Relaxed structures: Sr2AlNbO6

The Al and Nb atoms of Sr2AlNbO6 were arranged in different patterns on the sites that they share. All patterns used one cell of 20 atoms with 4 of these sites, and the atoms and the lattice relaxed.

Sr2AlNbO6 (Fm-3m), relaxed in HSE06 (VASP):
{"group": "Fm-3m", "cell": {"a": 7.773}, "sites": [["Al", "4a", 0, 0, 0], ["Nb", "4b", 0, 0, 0.5], ["O", "24e", 0, 0, 0.2464], ["Sr", "8c", 0.25, 0.25, 0.25]]}

Sr2AlNbO6 (started in Fm-3m), relaxed in GAM (VASP):
{"group": "I4/mmm", "cell": {"a": 5.568, "c": 7.876}, "sites": [["Al", "2a", 0, 0, 0], ["Nb", "2b", 0, 0, 0.5], ["O", "4e", 0, 0, 0.2464], ["O", "8h", 0.2462, 0.2462, 0], ["Sr", "4d", 0, 0.5, 0.25]]}

Sr2AlNbO6 (P4/mmm), P4/mmm order with 67% unlike pairs, relaxed in HSE06 (VASP):
{"group": "P4/mmm", "cell": {"a": 5.473, "c": 3.959}, "sites": [["Al", "1a", 0, 0, 0], ["Nb", "1c", 0.5, 0.5, 0], ["O", "1b", 0, 0, 0.5], ["O", "1d", 0.5, 0.5, 0.5], ["O", "4j", 0.2486, 0.2486, 0], ["Sr", "2e", 0, 0.5, 0.5]]}

Sr2AlNbO6 (P4/mmm), P4/mmm order with 67% unlike pairs, relaxed in PBEsol (VASP):
{"group": "P4/mmm", "cell": {"a": 5.469, "c": 3.957}, "sites": [["Al", "1a", 0, 0, 0], ["Nb", "1c", 0.5, 0.5, 0], ["O", "1b", 0, 0, 0.5], ["O", "1d", 0.5, 0.5, 0.5], ["O", "4j", 0.2475, 0.2475, 0], ["Sr", "2e", 0, 0.5, 0.5]]}

Sr2AlNbO6 (P4/mmm), P4/mmm order with 67% unlike pairs, relaxed in GAM (VASP):
{"group": "P4/mmm", "cell": {"a": 5.54, "c": 4.014}, "sites": [["Al", "1a", 0, 0, 0], ["Nb", "1c", 0.5, 0.5, 0], ["O", "1b", 0, 0, 0.5], ["O", "1d", 0.5, 0.5, 0.5], ["O", "4j", 0.2485, 0.2485, 0], ["Sr", "2e", 0, 0.5, 0.5]]}

Sr2AlNbO6 (P4/mmm), P4/mmm order with 33% unlike pairs, relaxed in HSE06 (VASP):
{"group": "P4/mmm", "cell": {"a": 3.919, "c": 7.792}, "sites": [["Al", "1c", 0.5, 0.5, 0], ["Nb", "1d", 0.5, 0.5, 0.5], ["O", "2e", 0, 0.5, 0.5], ["O", "2f", 0, 0.5, 0], ["O", "2h", 0.5, 0.5, 0.2507], ["Sr", "2g", 0, 0, 0.2171]]}

Sr2AlNbO6 (P4/mmm), P4/mmm order with 33% unlike pairs, relaxed in PBEsol (VASP):
{"group": "P4/mmm", "cell": {"a": 3.921, "c": 7.775}, "sites": [["Al", "1c", 0.5, 0.5, 0], ["Nb", "1d", 0.5, 0.5, 0.5], ["O", "2e", 0, 0.5, 0.5], ["O", "2f", 0, 0.5, 0], ["O", "2h", 0.5, 0.5, 0.2491], ["Sr", "2g", 0, 0, 0.2176]]}

Sr2AlNbO6 (P4/mmm), P4/mmm order with 33% unlike pairs, relaxed in GAM (VASP):
{"group": "P4/mmm", "cell": {"a": 3.969, "c": 7.895}, "sites": [["Al", "1c", 0.5, 0.5, 0], ["Nb", "1d", 0.5, 0.5, 0.5], ["O", "2e", 0, 0.5, 0.5], ["O", "2f", 0, 0.5, 0], ["O", "2h", 0.5, 0.5, 0.251], ["Sr", "2g", 0, 0, 0.2178]]}
